Relaxed surfaces of ZrCl4 (P21212)

Miller indices refer to the conventional cell with roughly a = 12.3 Å, b = 5.9 Å, c = 18.4 Å. A slab's termination, or an adsorbate's site, needn't be the most stable one. Unless it was free, the lattice is the bulk crystal's, which may come from another functional.

A (001) slab (40 Cl and 10 Zr atoms), relaxed in r2SCAN+rVV10:
50
Lattice="5.9077 0 0 0 12.4642 0 0 0 33.2855" pbc="T T F"
Cl 1.438 2.135 7.711
Cl 4.337 4.088 7.785
Cl 2.911 10.266 7.828
Cl 1.568 6.975 7.921
Zr 3.164 2.65 9.187
Cl 4.438 0.735 9.327
Zr 2.749 8.451 9.277
Cl 4.617 7.121 9.498
Cl 1.338 2.174 11.056
Cl 3.97 4.077 11.147
Cl 3.981 10.134 11.081
Cl 1.231 8.294 11.215
Cl 1.11 11.304 12.922
Cl 4.179 1.127 12.998
Zr 2.632 2.87 13.079
Cl 1.328 5.122 13.066
Cl 3.952 7.319 13.105
Zr 2.684 9.589 13.093
Cl 1.175 2.039 14.688
Cl 4.102 4.193 14.702
Cl 1.172 8.268 14.7
Cl 4.084 10.431 14.737
Zr 2.62 6.22 15.06
Cl 1.142 5.218 16.555
Cl 4.085 7.207 16.58
Cl 4.096 1.014 16.731
Cl 1.131 11.489 16.706
Zr 5.574 0.012 18.225
Cl 1.13 8.265 18.548
Cl 1.148 2.039 18.584
Cl 4.128 4.193 18.598
Cl 4.126 10.429 18.586
Cl 4.281 1.11 20.219
Zr 5.585 3.362 20.206
Zr 5.638 9.107 20.192
Cl 0.998 11.377 20.181
Cl 1.226 5.105 20.288
Cl 4.064 7.393 20.364
Cl 1.016 2.155 22.138
Cl 4.184 10.402 22.071
Cl 4.292 4.058 22.229
Cl 1.028 8.563 22.205
Cl 1.663 11.576 23.787
Cl 1.484 5.497 23.958
Zr 5.703 10.245 24.008
Zr 0.211 3.582 24.098
Cl 4.521 11.722 25.365
Cl 1.383 2.144 25.5
Cl 5.865 8.43 25.457
Cl 4.392 4.097 25.575

A (100) slab (40 Cl and 10 Zr atoms), relaxed in r2SCAN+rVV10:
50
Lattice="5.9077 0 0 0 18.215 0 0 0 31.3985" pbc="T T F"
Cl 4.254 5.542 7.361
Cl 1.278 0.42 8.141
Cl 1.276 7.264 8.34
Cl 1.3 3.698 8.429
Zr 5.771 5.597 9.129
Zr 0.229 1.682 9.806
Cl 4.472 3.548 10.21
Cl 4.522 0.119 10.398
Cl 4.243 7.113 10.517
Cl 1.127 5.537 11.419
Cl 1.649 1.795 11.614
Cl 1.264 9.025 11.573
Zr 5.724 7.485 12.544
Cl 4.231 8.985 13.521
Cl 4.456 5.502 13.682
Cl 4.289 12.692 13.689
Cl 4.112 16.471 13.715
Cl 4.378 1.795 13.788
Cl 1.294 7.172 14.593
Cl 1.314 11.007 14.647
Cl 1.305 18.171 14.586
Cl 1.398 14.585 14.714
Cl 1.253 3.656 14.754
Zr 2.772 12.623 15.45
Zr 5.84 1.76 15.659
Zr 2.886 16.455 15.74
Zr 5.725 5.592 15.948
Cl 4.207 14.559 16.645
Cl 4.352 3.63 16.684
Cl 4.259 0.044 16.812
Cl 4.268 7.208 16.751
Cl 4.247 11.043 16.806
Cl 1.425 16.42 17.61
Cl 1.158 1.744 17.683
Cl 1.335 5.523 17.709
Cl 1.502 12.713 17.717
Cl 1.277 9.23 17.877
Zr 2.77 10.73 18.854
Cl 4.218 9.19 19.826
Cl 4.603 16.42 19.784
Cl 4.08 12.678 19.98
Cl 1.289 11.102 20.882
Cl 1.568 18.096 21
Cl 1.518 14.667 21.188
Zr 3.183 16.533 21.592
Zr 2.817 12.618 22.27
Cl 4.253 14.517 22.97
Cl 4.229 10.951 23.059
Cl 4.231 17.795 23.258
Cl 1.3 12.673 24.038

A (111) slab (120 Cl and 30 Zr atoms), relaxed in r2SCAN+rVV10 with the first 105 atoms held:
150
Lattice="13.7933 0 0 2.5303 18.9811 0 0 0 35.2069" pbc="T T F"
Zr 5.571 13.237 12.284
Cl 6.449 5.773 12.446
Cl 3.728 11.488 12.58
Cl 9.866 13.242 12.623
Zr 3.863 5.748 12.652
Cl 14.612 17.064 12.714
Cl 7.009 18.806 12.949
Cl 9.389 3.591 13.166
Cl 1.637 5.463 13.272
Cl 6.626 9.145 13.33
Zr 5.243 16.922 13.313
Cl 12.596 11.229 13.465
Cl 3.84 14.884 13.514
Cl 12.035 1.446 13.843
Cl 4.404 3.395 13.832
Cl 9.839 16.736 13.833
Cl 9.364 7.004 14.037
Zr 9.685 1.326 14.139
Cl 1.527 9.08 14.199
Cl 6.458 12.728 14.376
Cl 12.484 14.591 14.512
Zr 6.897 7.201 14.586
Cl 3.671 18.399 14.587
Cl 7.385 1.192 14.712
Zr 10.752 12.541 14.659
Cl 12.156 5.029 14.753
Cl 4.429 6.739 14.941
Cl 9.398 10.708 15.09
Cl 6.484 16.323 15.243
Zr 9.931 4.934 15.43
Cl 15.355 12.368 15.372
Zr 13.793 10.279 15.488
Cl 12.653 18.13 15.506
Cl 7.345 4.844 15.616
Cl 1.25 2.812 15.73
Zr 11.08 16.199 15.781
Cl 12.266 8.574 15.925
Cl 4.396 10.426 16.054
Cl 9.494 14.155 16.093
Cl 3.878 0.709 16.359
Cl 10.013 2.622 16.375
Cl 15.505 15.995 16.362
Cl 1.194 6.279 16.664
Cl 7.167 8.16 16.692
Cl 12.231 11.975 16.713
Zr 1.578 0.513 16.913
Cl 4.299 13.869 17.071
Cl 9.314 17.588 17.105
Cl 13.021 0.454 17.228
Zr 3.041 11.736 17.407
Cl 10.069 6.045 17.461
Cl 3.918 4.271 17.569
Cl 14.991 9.987 17.703
Cl 7.336 11.74 17.746
Zr 1.333 4.247 17.774
Cl 12.082 15.562 17.837
Cl 4.479 17.304 18.072
Cl 6.859 2.089 18.289
Cl 12.9 3.961 18.395
Zr 2.713 15.42 18.436
Cl 4.096 7.644 18.453
Cl 10.065 9.728 18.588
Cl 15.103 13.382 18.637
Cl 1.874 1.894 18.955
Cl 7.309 15.235 18.956
Cl 12.035 18.926 18.966
Cl 6.834 5.503 19.16
Cl 12.79 7.579 19.322
Zr 9.685 18.806 19.262
Cl 3.927 11.226 19.499
Cl 9.954 13.09 19.635
Zr 4.366 5.7 19.709
Cl 14.934 16.898 19.71
Zr 8.222 11.04 19.781
Cl 7.385 18.672 19.835
Cl 9.626 3.527 19.876
Cl 1.899 5.238 20.064
Cl 6.867 9.207 20.213
Cl 3.954 14.821 20.366
Cl 12.825 10.867 20.495
Zr 7.4 3.433 20.553
Zr 11.263 8.777 20.611
Cl 10.122 16.628 20.629
Cl 4.814 3.342 20.739
Cl 12.513 1.31 20.853
Zr 8.55 14.697 20.904
Cl 9.736 7.073 21.048
Cl 1.866 8.924 21.177
Cl 6.964 12.654 21.216
Cl 7.483 1.121 21.498
Cl 12.974 14.493 21.485
Cl 3.878 18.189 21.482
Cl 12.457 4.777 21.787
Cl 4.637 6.658 21.815
Cl 9.701 10.473 21.836
Zr 15.371 17.993 22.036
Cl 1.769 12.367 22.194
Cl 6.784 16.086 22.228
Cl 13.021 17.934 22.351
Zr 14.304 10.234 22.53
Cl 7.538 4.544 22.584
Cl 1.388 2.77 22.692
Cl 12.461 8.485 22.826
Zr 12.596 2.746 22.897
Cl 9.552 14.061 22.96
Cl 12.407 14.696 7.436
Cl 15.143 12.748 8.334
Cl 12.176 18.229 8.855
Cl 4.044 10.602 9.03
Cl 14.997 16.091 9.329
Zr 13.243 14.075 9.517
Cl 4.356 1.117 9.819
Cl 11.914 12.202 9.91
Cl 12.606 0.624 10.216
Zr 2.519 11.786 10.341
Cl 4.109 13.866 10.262
Zr 13.722 17.799 10.609
Cl 3.869 4.208 10.675
Cl 14.821 10.052 10.801
Cl 6.982 11.983 10.939
Cl 12.05 15.616 10.984
Cl 4.296 17.594 11.245
Cl 3.703 7.68 11.394
Cl 14.761 13.462 11.564
Zr 3.695 1.944 11.887
Cl 9.311 0.143 12.014
Cl 6.826 15.393 11.953
Cl 1.425 1.988 12.083
Cl 15.749 15.859 23.202
Cl 4.205 0.261 23.496
Cl 10.386 2.5 23.594
Cl 1.651 6.123 23.624
Zr 13.888 13.963 23.646
Cl 12.591 11.839 23.802
Cl 13.135 0.411 24.081
Cl 9.885 17.339 24.175
Cl 4.316 3.862 24.318
Zr 7.626 17.08 24.361
Cl 1.377 9.63 24.61
Zr 1.84 4.166 24.852
Cl 7.015 1.84 24.969
Cl 12.466 15.256 24.966
Cl 13.176 3.731 25.203
Cl 15.409 13.388 25.386
Cl 7.007 15.211 25.592
Zr 4.796 1.772 25.676
Cl 2.242 1.759 25.863
Cl 7.369 18.373 26.562
Cl 2.11 5.067 26.98
Cl 5.033 2.686 27.788

A (111) slab (160 Cl and 40 Zr atoms), relaxed in r2SCAN+rVV10 with the first 103 atoms held:
200
Lattice="13.7933 0 0 2.5303 18.9811 0 0 0 40.3299" pbc="T T F"
Cl 4.429 6.739 14.941
Cl 9.398 10.708 15.09
Cl 6.484 16.323 15.243
Zr 9.931 4.934 15.43
Cl 15.355 12.368 15.372
Zr 13.793 10.279 15.488
Cl 12.653 18.13 15.506
Cl 7.345 4.844 15.616
Cl 1.25 2.812 15.73
Zr 11.08 16.199 15.781
Cl 12.266 8.574 15.925
Cl 4.396 10.426 16.054
Cl 9.494 14.155 16.093
Cl 3.878 0.709 16.359
Cl 10.013 2.622 16.375
Cl 15.505 15.995 16.362
Cl 1.194 6.279 16.664
Cl 7.167 8.16 16.692
Cl 12.231 11.975 16.713
Zr 1.578 0.513 16.913
Cl 4.299 13.869 17.071
Cl 9.314 17.588 17.105
Cl 13.021 0.454 17.228
Zr 3.041 11.736 17.407
Cl 10.069 6.045 17.461
Cl 3.918 4.271 17.569
Cl 14.991 9.987 17.703
Cl 7.336 11.74 17.746
Zr 1.333 4.247 17.774
Cl 12.082 15.562 17.837
Cl 4.479 17.304 18.072
Cl 6.859 2.089 18.289
Cl 12.9 3.961 18.395
Zr 2.713 15.42 18.436
Cl 4.096 7.644 18.453
Cl 10.065 9.728 18.588
Cl 15.103 13.382 18.637
Cl 1.874 1.894 18.955
Cl 7.309 15.235 18.956
Cl 12.035 18.926 18.966
Cl 6.834 5.503 19.16
Cl 12.79 7.579 19.322
Zr 9.685 18.806 19.262
Cl 3.927 11.226 19.499
Cl 9.954 13.09 19.635
Zr 4.366 5.7 19.709
Cl 14.934 16.898 19.71
Zr 8.222 11.04 19.781
Cl 7.385 18.672 19.835
Cl 9.626 3.527 19.876
Cl 1.899 5.238 20.064
Cl 6.867 9.207 20.213
Cl 3.954 14.821 20.366
Cl 12.825 10.867 20.495
Zr 7.4 3.433 20.553
Zr 11.263 8.777 20.611
Cl 10.122 16.628 20.629
Cl 4.814 3.342 20.739
Cl 12.513 1.31 20.853
Zr 8.55 14.697 20.904
Cl 9.736 7.073 21.048
Cl 1.866 8.924 21.177
Cl 6.964 12.654 21.216
Cl 7.483 1.121 21.498
Cl 12.974 14.493 21.485
Cl 3.878 18.189 21.482
Cl 12.457 4.777 21.787
Cl 4.637 6.658 21.815
Cl 9.701 10.473 21.836
Zr 15.371 17.993 22.036
Cl 1.769 12.367 22.194
Cl 6.784 16.086 22.228
Cl 13.021 17.934 22.351
Zr 14.304 10.234 22.53
Cl 7.538 4.544 22.584
Cl 1.388 2.77 22.692
Cl 12.461 8.485 22.826
Zr 12.596 2.746 22.897
Cl 4.806 10.239 22.869
Cl 9.552 14.061 22.96
Cl 15.742 15.803 23.195
Cl 4.329 0.588 23.412
Cl 10.37 2.46 23.518
Cl 1.565 6.142 23.576
Zr 13.976 13.919 23.559
Cl 7.535 8.226 23.711
Cl 12.573 11.881 23.76
Cl 13.137 0.393 24.078
Cl 4.779 13.733 24.079
Cl 9.505 17.425 24.088
Cl 4.304 4.002 24.283
Cl 10.26 6.077 24.445
Zr 7.155 17.304 24.385
Cl 1.397 9.725 24.621
Zr 1.836 4.198 24.832
Cl 7.423 11.588 24.758
Cl 12.404 15.396 24.833
Zr 5.692 9.538 24.904
Cl 7.096 2.026 24.999
Cl 4.855 17.17 24.958
Cl 13.162 3.737 25.187
Cl 4.337 7.706 25.336
Cl 15.217 13.32 25.489
Cl 12.326 14.635 7.382
Cl 15.103 12.748 8.268
Cl 12.037 18.217 8.817
Cl 4.024 10.627 8.942
Cl 14.902 16.088 9.252
Zr 13.183 14.047 9.464
Cl 4.304 1.03 9.765
Cl 11.894 12.151 9.882
Cl 12.521 0.593 10.144
Cl 4.094 13.883 10.203
Zr 2.495 11.794 10.263
Zr 13.616 17.788 10.537
Cl 3.832 4.197 10.642
Cl 14.828 10.046 10.753
Cl 6.998 11.989 10.869
Cl 11.963 15.578 10.912
Cl 4.323 17.665 11.259
Cl 3.711 7.648 11.4
Cl 14.738 13.463 11.497
Zr 3.581 1.902 11.792
Cl 6.807 15.404 11.929
Cl 9.26 0.176 11.979
Cl 1.309 2.037 12.023
Zr 5.566 13.225 12.198
Cl 6.457 5.75 12.455
Cl 3.739 11.484 12.487
Cl 9.862 13.223 12.617
Cl 14.469 17.038 12.644
Zr 3.896 5.721 12.665
Cl 6.924 18.926 13.091
Cl 9.398 3.597 13.172
Cl 1.671 5.418 13.274
Cl 6.631 9.126 13.298
Zr 5.22 16.892 13.325
Cl 12.602 11.235 13.466
Cl 3.802 14.902 13.459
Cl 4.458 3.266 13.689
Cl 9.82 16.749 13.849
Cl 12.033 1.437 13.856
Cl 9.36 7.01 14.022
Zr 9.686 1.305 14.119
Cl 1.51 9.072 14.181
Cl 6.415 12.744 14.318
Cl 12.473 14.592 14.506
Zr 6.911 7.208 14.588
Cl 3.65 18.386 14.602
Cl 7.382 1.222 14.731
Cl 12.142 5.084 14.713
Zr 10.752 12.545 14.653
Zr 4.871 1.939 25.677
Cl 10.303 9.351 25.659
Cl 7.607 15.118 25.74
Zr 8.752 7.281 25.755
Cl 2.288 1.835 25.864
Zr 6.031 13.185 25.999
Cl 12.468 18.803 26.003
Cl 7.21 5.587 26.21
Cl 13.121 7.361 26.305
Cl 4.439 11.172 26.348
Cl 15.119 16.734 26.602
Cl 7.481 18.596 26.621
Cl 10.563 12.943 26.655
Cl 2.112 5.142 26.942
Cl 7.162 8.992 26.949
Cl 9.906 3.272 26.983
Zr 12.819 16.451 27.165
Cl 13.068 10.783 27.317
Cl 4.307 14.723 27.285
Cl 10.472 16.419 27.452
Cl 5.021 3.012 27.727
Zr 11.832 8.718 27.694
Cl 12.62 1.243 27.861
Zr 10.023 1.214 28.048
Cl 9.917 6.976 27.967
Cl 6.929 12.688 28.151
Cl 13.256 14.348 28.357
Cl 4.24 17.776 28.631
Cl 7.817 0.966 28.753
Cl 12.89 4.591 28.787
Zr 11.422 12.429 28.829
Cl 10.119 10.312 28.982
Cl 13.095 17.848 29.214
Cl 7.412 15.898 29.335
Cl 1.758 2.361 29.478
Zr 5.146 15.603 29.455
Cl 12.693 8.084 29.763
Zr 13.069 2.631 30.017
Cl 4.492 0.386 30.134
Cl 9.997 13.719 30.138
Cl 10.616 2.175 30.37
Cl 12.995 11.846 30.511
Cl 4.432 13.746 30.655
Zr 2.271 0.277 30.83
Cl 13.507 0.229 31.016
Cl 4.873 16.87 31.68
Cl 13.325 3.532 32.148
Cl 2.488 1.179 32.951

A (001) slab (40 Cl and 10 Zr atoms), relaxed in r2SCAN+rVV10:
50
Lattice="5.9077 0 0 0 12.4642 0 0 0 33.0327" pbc="T T F"
Cl 4.443 0.978 7.473
Cl 1.465 11.486 7.473
Zr 0 0 8.995
Cl 4.522 4.228 9.292
Cl 1.386 8.236 9.292
Cl 1.487 2.022 9.358
Cl 4.42 10.442 9.358
Zr 5.903 3.368 10.945
Zr 0.005 9.097 10.945
Cl 4.607 1.124 10.967
Cl 1.301 11.34 10.967
Cl 1.579 5.071 11.058
Cl 4.329 7.393 11.058
Cl 1.38 2.098 12.876
Cl 4.533 4.105 12.898
Cl 1.375 8.36 12.898
Cl 4.528 10.366 12.876
Cl 4.477 1.219 14.742
Cl 1.382 5.03 14.744
Cl 4.526 7.435 14.744
Cl 1.431 11.245 14.742
Zr 0.092 3.039 14.775
Zr 5.815 9.425 14.775
Cl 4.444 4.263 16.478
Cl 1.464 8.202 16.478
Cl 1.49 1.969 16.555
Cl 4.418 10.495 16.555
Cl 4.336 1.203 18.289
Zr 3.046 3.193 18.258
Cl 1.523 5.013 18.29
Cl 4.384 7.451 18.29
Zr 2.862 9.272 18.258
Cl 1.572 11.262 18.289
Cl 1.579 2.128 20.135
Cl 4.328 10.337 20.135
Cl 4.334 4.134 20.157
Cl 1.574 8.33 20.157
Cl 4.532 1.161 21.975
Cl 1.375 11.303 21.975
Zr 2.949 2.865 22.088
Cl 1.653 5.108 22.066
Cl 4.254 7.356 22.066
Zr 2.959 9.6 22.088
Cl 1.568 2.004 23.741
Cl 4.441 4.21 23.674
Cl 1.467 8.254 23.674
Cl 4.339 10.46 23.741
Zr 2.954 6.232 24.038
Cl 1.489 5.254 25.56
Cl 4.419 7.21 25.56

A (112) slab (120 Cl and 30 Zr atoms), relaxed in r2SCAN+rVV10 with the first 52 atoms held:
150
Lattice="13.7933 0 0 5.0605 21.1135 0 0 0 28.6609" pbc="T T F"
Cl 1.39 3.838 11.95
Cl 8.788 16.518 12.106
Zr 10.632 18.287 12.242
Cl 4.242 1.559 12.262
Cl 11.686 14.063 12.265
Cl 14.425 11.815 12.431
Cl 11.89 20.438 12.434
Cl 3.423 9.725 12.646
Cl 14.927 18.209 12.572
Cl 3.863 16.052 12.901
Zr 11.957 11.873 13.011
Cl 6.31 7.337 13.056
Cl 6.588 13.79 13.092
Cl 8.938 5.145 13.156
Cl 9.49 11.339 13.244
Zr 14.991 9.469 13.279
Cl 11.844 2.924 13.369
Cl 12.405 9.336 13.438
Cl 0.819 0.781 13.588
Zr 6.638 4.82 13.646
Cl 15.074 6.997 13.636
Cl 8.9 19.586 13.835
Cl 4.288 4.687 13.937
Zr 5.243 0.498 14.135
Cl 11.518 17.286 14.148
Cl 7.009 2.414 14.238
Cl 14.458 15.153 14.351
Zr 15.813 17.036 14.377
Cl 9.839 0.192 14.594
Cl 3.533 12.88 14.643
Zr 5.061 14.64 14.632
Cl 17.544 19.06 14.732
Cl 6.255 10.474 14.803
Cl 6.623 16.695 15.027
Cl 8.979 8.307 15.194
Cl 9.456 14.645 15.218
Cl 12.228 12.292 15.286
Cl 11.92 6.015 15.363
Zr 6.393 8.233 15.387
Cl 14.565 3.771 15.499
Cl 15.129 10.054 15.52
Cl 3.671 1.622 15.729
Zr 12.216 3.582 15.758
Cl 4.167 7.806 15.92
Cl 11.545 20.562 15.862
Cl 6.934 5.664 15.962
Cl 17.292 15.988 16.233
Cl 14.554 18.254 16.16
Cl 9.915 3.313 16.281
Zr 16.141 20.312 16.353
Cl 12.653 1.138 16.555
Cl 6.258 13.819 16.711
Cl 8.698 0.914 6.538
Cl 9.874 7.312 6.833
Cl 11.685 19.044 7.23
Cl 14.379 16.534 7.335
Cl 6.464 4.045 7.467
Cl 16.827 14.269 7.608
Cl 5.791 12.36 7.794
Cl 17.52 20.874 7.886
Cl 5.172 0.74 8.225
Zr 12.654 20.911 8.222
Cl 6.477 18.795 8.284
Cl 8.942 10.083 8.435
Cl 12.172 13.969 8.354
Cl 9.137 16.51 8.437
Zr 14.43 14.531 8.539
Cl 14.904 11.996 8.636
Cl 14.295 5.758 8.781
Cl 6.566 7.414 8.804
Cl 3.617 9.751 8.792
Zr 3.7 12.08 8.804
Zr 8.878 7.458 8.941
Cl 3.32 3.396 9.137
Zr 5.584 2.975 9.292
Cl 14.258 19.869 9.533
Cl 9.396 5.292 9.636
Cl 17.069 17.821 9.671
Zr 18.37 19.742 9.736
Cl 12.268 2.854 10.05
Cl 6.077 15.569 9.977
Zr 7.612 17.312 9.999
Cl 1.228 0.672 10.106
Cl 7.625 1.665 10.058
Cl 8.771 13.182 10.136
Cl 9.179 19.392 10.429
Cl 11.525 11.038 10.58
Cl 12 17.374 10.612
Cl 14.81 15.098 10.74
Cl 14.416 8.78 10.753
Zr 8.952 10.953 10.757
Cl 3.26 6.47 10.916
Zr 14.67 6.324 11.012
Cl 3.908 12.794 10.984
Cl 6.202 4.548 11.084
Cl 9.525 8.359 11.183
Cl 6.723 10.456 11.252
Cl 17.132 20.913 11.539
Cl 6.06 18.679 11.588
Zr 13.637 1.939 11.739
Cl 12.428 6.026 11.78
Cl 9.165 11.338 16.873
Zr 8.112 15.562 16.858
Cl 9.342 17.724 16.936
Cl 6.751 19.955 16.916
Cl 11.936 9.116 17.067
Cl 14.753 7.024 17.283
Cl 6.509 2.208 17.593
Zr 9.455 9.161 17.631
Cl 14.896 13.746 17.667
Cl 6.989 8.614 17.826
Zr 12.521 6.79 17.891
Cl 4.092 4.535 17.991
Cl 3.754 10.999 17.965
Cl 9.467 0.466 18.055
Cl 9.935 6.616 18.05
Cl 12.053 15.799 18.06
Cl 12.645 4.292 18.189
Zr 3.948 2.098 18.259
Cl 17.063 19.298 18.279
Cl 6.453 16.857 18.534
Cl 1.671 1.988 18.581
Cl 8.891 14.472 18.75
Zr 7.797 18.903 18.739
Cl 9.574 20.815 18.711
Cl 12.453 19.1 18.829
Cl 11.891 12.254 18.957
Zr 8.367 2.351 19.311
Zr 13.368 14.002 19.425
Cl 7.199 4.52 19.82
Cl 9.638 9.516 19.916
Cl 6.836 11.762 19.902
Zr 4.53 12.035 19.899
Cl 4.12 14.331 19.883
Cl 4.918 7.342 20.03
Cl 10.329 3.21 20.19
Cl 12.686 7.215 20.16
Cl 14.452 16.398 20.189
Zr 12.131 17.257 20.252
Cl 9.523 17.744 20.275
Cl 6.622 19.799 20.528
Cl 4.501 2.443 20.618
Zr 4.592 5.117 20.613
Cl 2.288 5.131 20.949
Cl 7.601 1.025 21.011
Cl 14.605 13.052 21.184
Cl 11.584 14.975 21.185
Cl 3.733 10.947 21.788
Cl 12.354 18.317 22.322
Cl 5.37 5.024 22.799

A (011) slab (80 Cl and 20 Zr atoms), relaxed in r2SCAN+rVV10 with the first 32 atoms held:
100
Lattice="12.4642 0 0 0 19.149 0 0 0 26.1913" pbc="T T F"
Zr 6.232 8.049 11.196
Cl 11.352 13.486 11.221
Zr 3.044 17.466 11.238
Cl 4.128 3.948 11.318
Cl 10.335 3.923 11.309
Cl 5.083 13.47 11.484
Cl 7.344 5.772 11.825
Cl 2.104 15.26 11.882
Cl 8.361 15.286 11.889
Cl 1.149 5.631 12.047
Cl 4.204 7.266 12.501
Cl 10.42 7.323 12.462
Cl 5.031 17.036 12.459
Cl 11.247 17.022 12.502
Cl 7.227 9.035 13.058
Cl 0.995 9.202 13.134
Cl 1.969 18.723 13.12
Cl 8.201 18.664 13.072
Cl 5.015 1.216 13.69
Cl 11.263 1.201 13.732
Cl 4.187 10.915 13.729
Cl 10.436 10.972 13.691
Cl 7.381 12.607 14.145
Cl 2.129 2.952 14.302
Cl 8.336 2.977 14.31
Cl 1.112 12.466 14.367
Cl 11.315 4.768 14.708
Cl 4.103 14.315 14.882
Cl 10.36 14.29 14.873
Zr 9.276 0.772 14.954
Cl 5.12 4.752 14.97
Zr 0 10.188 14.995
Cl 1.972 1.469 7.501
Cl 0.92 11.003 7.469
Cl 8.719 1.524 7.612
Cl 4.244 12.783 8.083
Cl 10.469 12.837 8.056
Cl 5.124 2.911 8.21
Cl 7.446 14.463 8.461
Cl 2.163 4.778 8.627
Cl 8.427 4.697 8.748
Cl 1.129 14.267 8.744
Cl 11.298 6.594 9.056
Zr 3.055 2.446 9.321
Cl 4.091 16.139 9.252
Cl 10.37 16.158 9.267
Cl 5.173 6.575 9.359
Zr 0.02 11.996 9.368
Zr 8.917 2.476 9.715
Cl 2.096 8.105 9.703
Cl 8.271 8.176 9.654
Cl 1.17 17.884 9.842
Cl 7.478 18.003 9.816
Zr 3.376 13.852 9.946
Zr 9.125 13.862 9.961
Cl 5.29 9.948 10.232
Cl 4.213 0.364 10.28
Cl 11.463 10.126 10.309
Cl 10.476 0.615 10.453
Zr 2.922 6.105 10.607
Zr 9.59 6.241 10.598
Cl 8.264 11.877 10.782
Cl 1.245 2.214 10.875
Cl 2.053 11.855 10.862
Cl 7.102 2.154 11.05
Zr 9.405 17.494 11.106
Zr 3.173 0.743 15.085
Cl 0.87 16.084 15.141
Cl 8.285 6.382 15.329
Cl 7.477 16.024 15.316
Cl 2.032 6.361 15.409
Zr 3.358 11.997 15.593
Zr 9.154 12.133 15.585
Cl 4.244 17.623 15.738
Cl 5.23 8.112 15.882
Cl 10.445 17.874 15.912
Cl 11.522 8.29 15.959
Zr 2.893 4.376 16.23
Zr 9.608 4.386 16.245
Cl 7.402 0.354 16.349
Cl 1.246 0.234 16.376
Cl 2.039 10.061 16.537
Cl 8.328 10.132 16.489
Zr 2.685 15.762 16.477
Zr 6.252 6.242 16.823
Cl 11.405 11.663 16.832
Cl 4.138 2.079 16.924
Cl 10.323 2.099 16.939
Zr 9.287 15.791 16.87
Cl 5.066 11.644 17.136
Cl 7.361 3.971 17.447
Cl 2.195 13.541 17.443
Cl 8.395 13.46 17.564
Cl 1.214 3.775 17.73
Cl 11.356 15.326 17.982
Cl 4.237 5.401 18.135
Cl 10.476 5.454 18.108
Cl 2.487 16.713 18.579
Cl 7.152 7.235 18.722
Cl 8.204 16.769 18.69

A (010) slab (80 Cl and 20 Zr atoms), relaxed in r2SCAN+rVV10:
100
Lattice="12.4642 0 0 0 18.215 0 0 0 26.9718" pbc="T T F"
Cl 7.333 12.742 7.331
Cl 10.601 18.138 7.42
Cl 0.875 9.186 7.53
Cl 10.361 11.066 7.486
Cl 4.168 11.107 7.567
Cl 10.298 14.556 7.557
Cl 3.498 17.984 7.588
Cl 1.047 12.677 7.688
Cl 4.019 14.686 7.728
Cl 7.372 16.572 7.672
Zr 9.498 16.591 8.757
Zr 12.34 10.707 8.985
Zr 3.244 12.652 9.016
Zr 8.988 12.708 8.976
Zr 3.405 16.54 9.405
Cl 11.219 5.55 10.31
Cl 11.252 12.682 10.273
Cl 8.289 14.608 10.321
Cl 1.958 14.716 10.26
Cl 8.217 0.048 10.39
Cl 8.167 11.019 10.355
Cl 4.877 1.623 10.538
Cl 8.32 3.663 10.527
Cl 1.938 7.141 10.544
Cl 8.157 7.182 10.453
Cl 5.143 9.006 10.49
Cl 11.383 9.212 10.489
Cl 1.911 11.082 10.493
Cl 11.142 16.376 10.478
Cl 11.293 1.79 10.607
Cl 4.914 12.783 10.637
Cl 2.065 3.56 10.657
Cl 5.033 5.521 10.695
Cl 5.289 16.378 10.691
Cl 1.931 18.063 10.718
Zr 9.26 1.763 11.818
Zr 9.541 5.602 11.923
Zr 2.798 5.55 11.99
Zr 6.148 7.51 11.967
Zr 3.13 1.716 12.158
Cl 7.303 5.544 13.238
Cl 7.427 1.82 13.33
Cl 10.303 3.666 13.298
Cl 10.446 0.031 13.394
Cl 1.134 1.734 13.423
Cl 4.092 3.619 13.384
Cl 10.363 7.226 13.362
Cl 7.142 9.018 13.44
Cl 7.338 12.766 13.385
Cl 4.133 7.152 13.47
Cl 0.91 9.197 13.532
Cl 10.365 11.063 13.502
Cl 7.366 16.481 13.549
Cl 1.106 5.449 13.587
Cl 4.131 10.989 13.61
Cl 10.324 14.596 13.587
Cl 1.195 16.394 13.642
Cl 4.213 18.184 13.578
Cl 1.071 12.671 13.734
Cl 4.071 14.549 13.674
Zr 9.362 16.499 14.814
Zr 12.38 10.705 15.005
Zr 3.309 12.613 15.049
Zr 9.03 12.665 14.982
Zr 3.028 16.452 15.153
Cl 8.163 0.152 16.254
Cl 11.521 1.837 16.281
Cl 11.146 5.432 16.335
Cl 11.265 12.694 16.277
Cl 8.297 14.655 16.315
Cl 8.17 11.074 16.428
Cl 2.088 14.552 16.444
Cl 5.061 16.425 16.365
Cl 11.109 16.592 16.433
Cl 4.91 1.839 16.494
Cl 8.143 7.133 16.479
Cl 5.151 9.003 16.483
Cl 11.375 9.209 16.482
Cl 1.925 11.033 16.519
Cl 1.935 7.196 16.617
Cl 1.985 18.167 16.582
Cl 8.19 3.499 16.711
Cl 2.057 3.607 16.651
Cl 5.02 5.533 16.699
Cl 4.987 12.665 16.662
Zr 9.637 1.675 17.567
Zr 2.755 5.507 17.996
Zr 9.476 5.563 17.956
Zr 6.108 7.508 17.987
Zr 3.266 1.624 18.215
Cl 10.252 3.529 19.244
Cl 1.14 1.643 19.3
Cl 7.279 5.538 19.284
Cl 9.73 0.231 19.384
Cl 4.066 3.659 19.415
Cl 10.4 7.108 19.404
Cl 7.107 9.029 19.442
Cl 4.129 7.149 19.486
Cl 4.369 0.077 19.552
Cl 1.101 5.473 19.64
